Relaxed structures: amorphous Co63Nb20P17

A learned potential made each cell by melting and quenching, and DFT then relaxed it at 0 K.

A cell of the glass, with its volume free (Co63Nb20P17), relaxed in r2SCAN:
100
Lattice="10.6785 0 0 0 10.6785 0 0 0 10.6785" pbc="T T T"
P 10.381 5.742 0.08
Co 8.127 5.8 0.099
P 7.789 7.951 0.274
Nb 6.681 3.617 0.374
P 3.038 5.857 0.382
Nb 5.573 9.329 0.373
Co 5.236 5.761 0.54
Co 1.368 8.437 0.522
Co 9.856 1.044 0.583
Co 2.935 2.008 0.917
Co 10.13 9.554 1.363
Nb 6.922 0.811 1.508
P 3.228 9.2 1.629
Co 8.655 2.683 1.686
Co 1.312 6.141 1.702
Co 4.274 0.385 1.885
Co 0.644 2.472 1.93
Co 4.931 2.606 1.886
Co 10.098 4.591 1.942
Co 1.464 0.103 1.958
Co 3.134 4.209 1.972
Co 6.653 7.046 2.081
Co 7.882 9.307 2.065
Nb 9.488 7.127 2.247
Co 7.8 4.819 2.306
Nb 3.836 7.014 2.483
Co 5.473 4.913 2.713
Co 1.156 8.518 2.903
Co 5.541 9.17 2.988
Nb 9.558 0.827 3.134
Co 6.861 2.783 3.347
Co 2.64 1.788 3.351
Nb 1.247 4.107 3.687
Co 3.119 9.75 3.841
Co 9.319 3.222 3.912
P 1.678 6.619 3.919
P 7.601 8.007 3.879
Co 9.661 9.073 3.916
P 4.609 3.391 3.972
P 9.607 5.307 4.092
Nb 5.117 0.864 4.24
Co 3.477 5.244 4.312
Co 7.432 10.269 4.34
Co 0.966 0.043 4.37
Co 5.425 6.961 4.406
Nb 7.097 5.16 4.701
P 4.831 9.043 5.148
Co 3.235 7.519 5.316
Co 9.023 6.972 5.365
Nb 8.019 1.915 5.531
P 9.798 0.089 5.577
Co 3.226 2.949 5.602
Nb 0.825 8.398 5.601
P 2.508 0.928 5.663
Co 0.377 5.802 5.657
Co 5.734 2.858 5.807
Nb 0.408 2.504 6.019
Co 6.798 7.944 5.96
P 2.018 4.584 6.159
Co 9.018 4.427 6.283
Co 8.817 9.052 6.41
Nb 4.627 5.232 6.5
Co 3.17 9.734 6.521
Nb 6.342 10.459 6.726
Co 4.469 1.181 6.873
Co 0.851 0.081 7.045
P 6.897 4.2 7.014
Co 2.201 6.512 7.287
Nb 4.737 7.832 7.543
Co 10.502 7.259 7.612
P 9.145 2.673 7.746
Nb 7.993 6.626 7.793
Co 9.016 0.45 7.861
Co 6.697 2.103 8.034
Co 4.627 3.168 8.131
Co 2.403 3.908 8.172
Nb 10.674 4.844 8.154
Nb 2.659 1.274 8.448
Co 7.145 8.953 8.429
P 9.458 8.981 8.445
Nb 1.968 8.801 8.497
Co 4.546 10.02 8.707
Co 0.224 2.065 8.804
Co 8.15 4.214 8.792
Co 5.997 5.027 8.95
Co 3.818 5.805 8.938
P 6.653 0.275 9.37
Co 0.241 10.263 9.511
Co 1.448 6.505 9.615
Co 6.047 7.204 9.697
Co 8.18 1.828 9.884
Co 4.944 1.418 10.245
Co 9.956 7.813 10.201
Co 3.641 7.912 10.249
Co 8.454 9.964 10.295
Co 4.146 3.727 10.353
Co 9.657 3.608 10.473
Co 2.875 10.373 10.452
P 1.224 1.233 10.596
Nb 1.497 3.858 10.594

A cell of the glass, with its volume free (Co63Nb20P17), relaxed in r2SCAN:
100
Lattice="10.6795 0 0 0 10.6795 0 0 0 10.6795" pbc="T T T"
Co 7.304 9.56 0.072
Nb 7.633 1.397 0.356
Co 2.052 3.156 0.401
Co 2.873 8.022 0.53
Co 5.068 8.841 0.464
Co 9.582 9.069 0.706
P 9.635 6.78 0.805
Co 3.524 10.498 0.944
Co 0.698 5.424 0.982
Co 7.58 5.89 1.002
Nb 4.846 2.368 1.153
Nb 9.958 3.312 1.246
Co 10.068 0.705 1.29
Co 4.792 6.665 1.358
Co 0.711 7.834 1.744
Co 5.793 10.538 1.844
Nb 1.81 1.41 2.034
Co 3.524 4.306 2.063
Co 7.472 3.512 2.173
P 5.728 4.792 2.2
Co 8.143 10.231 2.249
Co 2.531 6.407 2.299
P 2.113 9.432 2.269
Co 6.531 8.187 2.399
Co 8.987 7.627 2.658
Co 1.23 3.946 2.781
Co 4.197 8.951 2.775
P 8.736 1.734 2.852
Co 4.131 0.896 3.178
Co 6.578 1.546 3.323
Nb 10.558 9.668 3.382
Co 9.557 4.102 3.571
Nb 7.654 5.829 3.701
Co 0.084 1.829 3.793
Nb 0.231 6.255 3.842
Nb 4.683 6.468 3.89
P 7.96 9.03 4.022
Co 2.237 7.928 4.098
Co 2.459 2.484 4.224
Nb 5.055 3.334 4.19
Co 2.749 4.901 4.286
Co 5.956 10.192 4.336
Co 8.524 0.449 4.663
Nb 2.244 10.56 4.701
P 4.375 8.712 5.007
Co 6.508 7.836 5.103
Co 9.225 7.708 5.195
Co 9.124 2.715 5.325
Co 0.677 4.115 5.304
Co 4.341 1.253 5.511
Co 8.991 5.253 5.741
P 0.727 8.317 5.665
P 4.411 5.026 5.931
Co 6.455 5.495 5.904
Co 10.45 10.261 6.03
Co 0.703 1.832 6.118
Co 2.571 6.246 6.104
Nb 6.704 1.445 6.204
Co 2.82 8.631 6.522
Nb 2.886 3.148 6.641
P 7.625 3.765 6.643
Co 0.287 6.301 6.567
Nb 7.796 9.532 6.609
Co 5.067 9.899 6.812
Co 5.041 7.374 7.012
Co 2.449 0.396 7.125
Co 7.633 7.107 7.074
Co 9.041 1.253 7.23
Co 5.5 3.426 7.172
Co 9.736 8.258 7.511
Nb 10.122 3.689 7.568
P 0.407 0.725 8.047
Co 4.424 1.242 7.974
Co 1.706 4.967 8.022
P 9.369 6.162 8.035
Co 1.105 9.257 8.012
Co 4.188 5.292 8.085
P 2.745 7.074 8.213
Co 6.913 0.336 8.443
Co 6.32 8.728 8.649
Co 1.648 2.382 8.693
Co 7.777 2.776 8.669
Nb 6.815 5.4 8.712
Nb 3.604 9.432 8.971
Nb 9.232 10.104 9.15
P 5.799 2.353 9.317
Co 3.865 3.289 9.253
Co 4.617 7.084 9.519
Nb 0.573 7.356 9.582
Co 8.457 7.515 9.613
Co 10.07 1.951 9.737
P 0.661 4.167 9.761
Co 9.409 5.151 9.98
Co 5.364 0.28 10.135
P 3.071 1.33 10.089
Nb 2.901 5.499 10.411
P 6.495 7.333 10.546
Nb 1.116 10.196 10.506
P 7.753 3.915 10.629
Co 5.334 4.778 10.658

A cell of the glass, with its volume free (Co63Nb20P17), relaxed in r2SCAN:
100
Lattice="10.6863 0 0 0 10.6863 0 0 0 10.6863" pbc="T T T"
Nb 5.272 6.72 0.139
Nb 4.656 1.861 0.152
Co 2.451 8.257 0.314
Co 6.658 0.424 0.474
P 4.422 4.373 0.578
P 8.068 7.891 0.605
Nb 1.98 3.3 0.652
Co 9.742 6.601 0.677
Co 8.706 10.019 0.665
Co 0.146 9.062 0.821
Co 8.619 1.951 1.013
Nb 6.901 3.981 1.158
P 0.56 5.217 1.32
Co 2.847 5.839 1.325
Co 0.182 0.877 1.608
Co 7.305 6.467 1.939
Co 10.379 3.233 2.032
Co 3.892 8.047 2.01
Nb 6.485 9.082 2.049
Co 4.374 10.619 1.979
P 2.696 1.333 2.112
Co 2.036 9.795 2.347
Co 6.237 1.602 2.415
Co 3.913 3.298 2.451
Nb 1.084 7.449 2.497
Co 5.015 5.455 2.569
Co 9.122 8.325 2.604
Co 8.251 0.31 2.749
Co 8.258 3.03 3.197
Nb 9.495 5.621 3.192
P 10.58 9.86 3.179
Co 1.432 4.914 3.36
Co 1.78 2.588 3.612
P 7.137 5.101 3.606
Co 5.52 7.503 3.598
Co 3.305 6.579 3.749
Co 5.843 3.437 3.765
Co 5.953 10.45 3.943
Co 10.039 1.321 4.008
Co 4.266 1.547 4.086
Co 3.965 9.284 4.061
P 10.546 3.471 4.195
Co 7.707 7.244 4.359
Nb 1.964 0.393 4.535
Co 7.223 1.574 4.725
Co 1.787 8.543 4.679
Nb 3.393 4.209 4.937
Co 10.132 7.538 4.867
Nb 8.303 9.696 4.916
Co 5.642 5.752 5.15
P 1.523 6.445 5.089
Co 0.058 9.897 5.484
Co 10.674 5.098 5.605
Co 6.084 8.464 5.619
Co 8.981 3.05 5.726
Co 5.425 2.783 5.898
Co 8.341 5.648 5.968
Nb 3.729 7.43 6.104
P 9.943 1.141 6.171
Co 0.874 2.778 6.248
Nb 5.283 0.155 6.283
Co 3.141 1.77 6.351
Co 2.996 9.826 6.436
P 6.475 4.44 6.711
P 8.977 7.76 6.735
Co 7.572 1.366 7.076
Co 0.638 8.205 7.148
Co 4.48 5.08 7.25
Co 1.923 5.858 7.301
P 2.738 3.721 7.411
P 9.971 4.107 7.386
Co 7.346 9.36 7.464
Co 9.451 10.226 7.512
Nb 1.296 0.387 7.691
Nb 6.619 6.793 7.788
Co 5.037 8.852 7.9
Nb 5.103 2.499 8.177
Co 7.97 4.104 8.204
Co 9.832 6.064 8.218
Co 9.645 2.091 8.267
Co 3.712 0.241 8.441
Co 2.724 8.52 8.462
P 4.008 6.764 8.606
Co 0.947 3.994 8.73
Co 6.066 0.263 8.788
Co 2.695 2.292 9.025
Nb 9.277 8.299 9.198
P 8.163 0.204 9.271
P 0.903 9.023 9.405
Co 5.968 4.433 9.521
Co 3.317 4.798 9.454
Co 7.333 2.315 9.62
Co 10.292 0.119 9.786
P 0.549 2.041 9.821
Nb 1.261 6.47 9.833
Co 6.791 8.773 9.809
Co 7.755 6.046 9.955
Nb 9.547 4.155 10.313
Nb 4.539 9.505 10.351
Nb 2.147 0.169 10.626

A cell of the glass, with its volume free (Co63Nb20P17), relaxed in r2SCAN:
100
Lattice="10.691 0 0 0 10.691 0 0 0 10.691" pbc="T T T"
Nb 3.972 5.885 0.005
P 7.92 8.835 0.034
Co 6.285 7.397 0.201
P 1.47 0.068 0.345
Co 10.046 9.929 0.602
Co 3.445 3.389 0.672
Nb 8.717 6.204 0.669
P 4.265 8.264 0.894
Co 1.059 2.164 1.049
Co 6.222 4.942 1.043
Co 7.809 0.255 1.108
Co 3.372 1.071 1.161
Co 10.076 3.873 1.341
P 9.713 1.493 1.501
Nb 5.874 2.163 1.531
Co 0.49 6.209 1.481
P 7.928 4.14 1.963
Co 5.784 9.385 2.109
P 4.411 4.697 2.246
Co 3.072 6.987 2.217
Co 8.002 8.338 2.153
Co 0.029 8.575 2.274
Nb 1.824 4.403 2.523
Co 1.529 10.51 2.495
Nb 5.793 6.898 2.704
Co 8.164 2.182 2.837
P 2.122 1.831 3.024
P 9.573 6.962 3.045
Co 9.746 0.076 3.231
Nb 4.163 0.054 3.324
Co 4.014 2.763 3.252
Co 0.032 2.404 3.382
Co 6.38 4.223 3.503
P 2.438 8.687 3.454
Co 1.159 6.765 3.681
Nb 9.621 4.634 3.782
Nb 7.251 10.379 3.795
Co 6.016 1.725 4.181
Co 3.663 5.609 4.156
Co 7.71 6.592 4.263
Co 4.466 8.246 4.306
Co 8.991 8.642 4.356
Co 0.634 9.227 4.483
Co 1.102 0.923 5.077
P 3.201 3.668 5.063
Co 1.417 4.924 5.183
Nb 8.571 1.979 5.35
P 7.512 4.665 5.353
P 0.221 3.135 5.524
Co 5.319 3.634 5.515
Co 5.402 10.226 5.453
P 9.564 10.362 5.509
Co 3.808 1.5 5.557
Co 2.958 9.852 5.565
Nb 5.53 6.308 5.7
Nb 10.174 6.778 5.69
Co 6.854 8.425 5.667
Nb 2.349 7.294 5.882
Co 6.192 1.643 6.516
Co 9.224 4.17 6.59
Co 3.498 5.155 6.703
Co 0.736 9.603 6.7
Co 2.13 2.955 6.761
Co 7.753 6.313 6.898
Co 4.489 8.19 6.914
Co 8.953 8.654 6.922
Co 7.483 10.574 7.022
Co 2.206 0.643 7.356
Co 0.032 2.266 7.6
Nb 6.588 3.963 7.615
Co 9.755 0.198 7.744
Nb 0.794 4.957 7.749
Nb 4.703 10.575 7.709
Co 4.268 2.469 7.768
Co 0.68 7.733 7.982
Co 8.442 2.244 8.108
P 2.575 8.956 8.094
P 9.419 6.805 8.165
Co 5.146 6.109 8.309
Nb 6.771 8.217 8.336
Co 2.713 6.595 8.52
Co 3.216 4.285 8.821
Co 8.678 4.894 8.875
Co 6.322 1.546 8.99
Co 0.741 10.05 9.12
Co 9.572 8.641 9.334
Co 8.036 10.662 9.332
Nb 1.93 2.18 9.366
Co 4.338 8.277 9.38
Co 10.328 3.566 9.641
P 6.721 5.53 9.72
Co 3.13 10.423 9.696
Co 5.31 3.719 9.763
Co 10.026 1.263 9.927
P 4.37 1.661 9.941
Co 10.685 6.231 9.865
Nb 7.92 2.936 10.498
Co 1.527 4.658 10.59
Nb 5.6 10.194 10.554
Nb 1.638 8.021 10.67
